Relaxed structures: AlP/In0.25Ga0.75P on In0.25Ga0.75P(001)

Each layer is strained to the substrate's lattice, and an alloy is one quasirandom cell.

Bulk AlP, strained in its (001) plane (AlP), relaxed in r2SCAN+rVV10:
{"group": "I-4m2", "cell": {"a": 3.923, "c": 5.376}, "sites": [["Al", "2d", 0, 0.5, 0.75], ["P", "2b", 0, 0, 0.5]]}

A superlattice of the two layers (24 Al, 17 Ga, 7 In and 48 P atoms), relaxed in r2SCAN:
96
Lattice="7.8461 0 0 0 7.8461 0 0 0 32.7774" pbc="T T T"
Al 3.957 0.006 0.7
Al 7.808 0.005 0.685
Al 3.957 3.92 0.738
Al 7.808 3.92 0.694
P 1.956 0.004 1.996
P 1.95 3.921 2.011
P 5.887 0.003 2.073
P 5.894 3.922 2.09
Al 1.957 1.959 3.359
Al 5.888 1.959 3.409
Al 1.957 5.888 3.354
Al 5.888 5.889 3.405
P 0.013 1.96 4.725
P 3.91 1.961 4.719
P 0.013 5.887 4.721
P 3.91 5.886 4.716
Al 0.007 0 6.059
Al 3.917 0 6.058
Al 0.007 3.924 6.06
Al 3.917 3.924 6.059
P 1.961 0 7.399
P 5.887 0 7.39
P 1.962 3.924 7.405
P 5.886 3.924 7.395
Al 1.96 1.958 8.736
Al 5.89 1.958 8.735
Al 1.96 5.889 8.737
Al 5.89 5.889 8.735
P 0.005 1.958 10.083
P 3.922 1.951 10.066
P 0.004 5.888 10.082
P 3.922 5.896 10.065
Al 0.008 0 11.431
Al 3.919 -0.001 11.423
Al 0.009 3.924 11.419
Al 3.919 3.924 11.379
P 1.988 3.924 12.747
P 5.865 3.924 12.714
P 1.967 7.844 12.789
P 5.883 7.845 12.757
Al 1.986 1.981 14.11
Al 5.868 1.981 14.065
Al 1.986 5.865 14.116
Al 5.869 5.865 14.069
P 7.827 2.06 15.365
P 7.826 5.786 15.373
P 3.952 1.962 15.459
P 3.954 5.883 15.466
Ga 3.97 0.003 16.816
In 7.803 0.004 16.804
Ga 3.958 3.919 16.814
Ga 7.806 3.919 16.804
P 2.059 0.002 18.14
P 1.955 3.92 18.06
P 5.883 3.913 18.236
P 5.795 0.009 18.319
In 1.971 1.982 19.643
In 1.971 5.863 19.635
Ga 5.865 5.868 19.611
Ga 5.864 1.977 19.653
P 7.729 5.883 21.045
P 4.012 1.971 21.107
P 7.749 1.961 21.084
P 4.032 5.872 21.068
Ga 3.97 3.94 22.402
Ga 7.789 3.941 22.399
Ga 3.972 7.825 22.406
Ga 7.791 7.826 22.402
P 1.969 4.011 23.651
P 1.959 7.752 23.674
P 5.882 0 23.811
P 5.867 3.923 23.786
In 1.981 1.971 25.123
Ga 5.867 1.978 25.127
Ga 1.98 5.865 25.102
Ga 5.872 5.869 25.121
P 7.838 5.796 26.414
P 7.737 2.055 26.508
P 3.941 5.885 26.495
P 4.034 1.958 26.588
Ga 3.971 3.944 27.88
Ga 7.789 3.949 27.876
Ga 3.987 7.823 27.89
In 7.794 7.822 27.896
P 1.956 3.929 29.11
P 2.068 7.843 29.206
P 5.878 3.949 29.321
P 5.791 7.827 29.416
In 1.978 1.99 30.696
Ga 5.86 1.985 30.702
In 1.978 5.859 30.707
Ga 5.86 5.866 30.739
P 7.747 1.967 32.128
P 7.753 5.882 32.145
P 4.017 1.984 32.171
P 4.01 5.865 32.19
